Relaxed point defects in Bi4SeS5 (C2/m)

Each is one defect in a periodic cell, named by the atoms that it adds and removes. Nearby atoms may have rearranged, and its site needn't be the most stable one. Unless it was free, the lattice is the bulk crystal's, which may come from another functional.

One interstitial Na atom (Bi20NaS25Se5, charge +1), loosely relaxed in r2SCAN+rVV10:
51
Lattice="8.806 -6.0979 -0.2434 -2.0208 -8.1305 7.8988 -6.7853 -6.0979 -7.6554" pbc="T T T"
S -1.103 -10.144 -6.795
Bi 1.614 -10.096 -5.756
Bi -7.034 -8.118 -5.456
S -4.504 -8.033 -5.022
S 0.565 -12.134 -4.129
S 1.39 -8.148 -3.826
S -7.411 -10.097 -3.579
S -2.304 -14.253 -2.732
S -2.246 -10.07 -2.676
S -2.212 -6.089 -2.645
Bi 0.227 -14.19 -2.256
Bi 0.304 -10.193 -2.2
Bi 0.36 -6.107 -2.147
S 3.125 -14.102 -1.247
S -5.705 -12.21 -1.061
S 3.123 -10.142 -1.143
S 3.086 -6.067 -1.108
Bi 5.802 -6.058 -1.064
Bi 5.815 -10.127 -0.98
Bi -2.997 -16.262 -0.89
Bi -3.014 -12.169 -0.87
Bi -2.977 -8.088 -0.814
Se -0.071 -16.211 -0.047
Se -0.041 -12.173 -0.006
Se -0.013 -8.11 0.032
Se 0.016 -4.028 0.01
Bi 2.965 -12.175 0.765
Bi 2.958 -8.106 0.838
Bi 2.96 -4.045 0.829
Bi -5.899 -14.233 0.89
Bi -5.92 -10.128 0.863
S 5.679 -8.087 0.908
S -3.222 -10.203 1.126
S -3.21 -14.134 1.151
S -3.158 -6.039 1.18
Bi -0.277 -10.148 2.144
Bi -0.261 -14.271 2.159
Bi -0.332 -6.04 2.17
S 2.214 -18.277 2.49
S 2.268 -14.273 2.592
S 2.207 -10.138 2.692
S 2.206 -6.085 2.677
Na -3.828 -12.178 3.252
S -1.466 -8.086 3.773
S -1.105 -12.202 3.935
S 4.491 -12.131 4.964
S -4.251 -10.184 5.234
Bi 7.067 -12.234 5.403
Bi -1.694 -10.098 5.708
S 1.089 -10.241 6.66
Se 6.715 -14.19 7.589

One interstitial Na atom (Bi20NaS25Se5, charge -1), loosely relaxed in r2SCAN+rVV10:
51
Lattice="8.806 -6.0979 -0.2434 -2.0208 -8.1305 7.8988 -6.7853 -6.0979 -7.6554" pbc="T T T"
Se -6.757 -6.159 -7.585
S -1.183 -10.081 -6.658
Bi 1.533 -10.309 -5.499
Bi -7.096 -8.271 -5.444
S 4.166 -10.096 -5.225
S -4.495 -8.22 -5.009
S 0.969 -7.864 -4.031
S 1.282 -12.472 -3.931
Na 3.737 -7.991 -3.366
S -2.257 -10.163 -2.837
S -2.297 -14.286 -2.715
S -2.305 -6.015 -2.741
Bi 0.321 -10.09 -2.462
Bi 0.252 -5.977 -2.253
Bi 0.266 -14.359 -2.194
S 3.119 -14.322 -1.289
S 3.181 -10.102 -1.327
S 3.222 -6.145 -1.276
Bi 5.867 -10.184 -1.032
S -5.723 -12.251 -0.939
Bi -2.971 -12.189 -0.941
Bi -2.969 -8.162 -0.939
Bi 5.874 -6.084 -0.912
Bi -2.985 -16.26 -0.817
Se -0.033 -12.117 -0.216
Se -0.003 -8.08 -0.173
Se 0.004 -4.058 -0.074
Se -0.058 -16.358 -0.032
Bi 2.909 -12.212 0.626
Bi 2.949 -8.134 0.728
Bi 2.932 -4.032 0.825
Bi -5.896 -10.186 0.938
S -3.155 -10.147 1.039
S 5.622 -8.152 0.987
Bi -5.865 -14.212 1.067
S -3.13 -14.149 1.072
S -3.202 -6.163 1.09
Bi -0.426 -14.068 2.068
Bi -0.348 -10.119 2.107
Bi -0.323 -6.218 2.102
S 2.197 -14.164 2.506
S 2.237 -10.225 2.511
S 2.244 -6.113 2.594
S 7.56 -10.279 3.619
S -0.926 -12.102 3.892
S -0.636 -8.163 3.995
S 4.472 -12.238 5.034
S 4.514 -16.187 5.068
Bi 7.04 -12.207 5.485
Bi -1.674 -10.087 5.793
S 1.085 -10.107 6.766
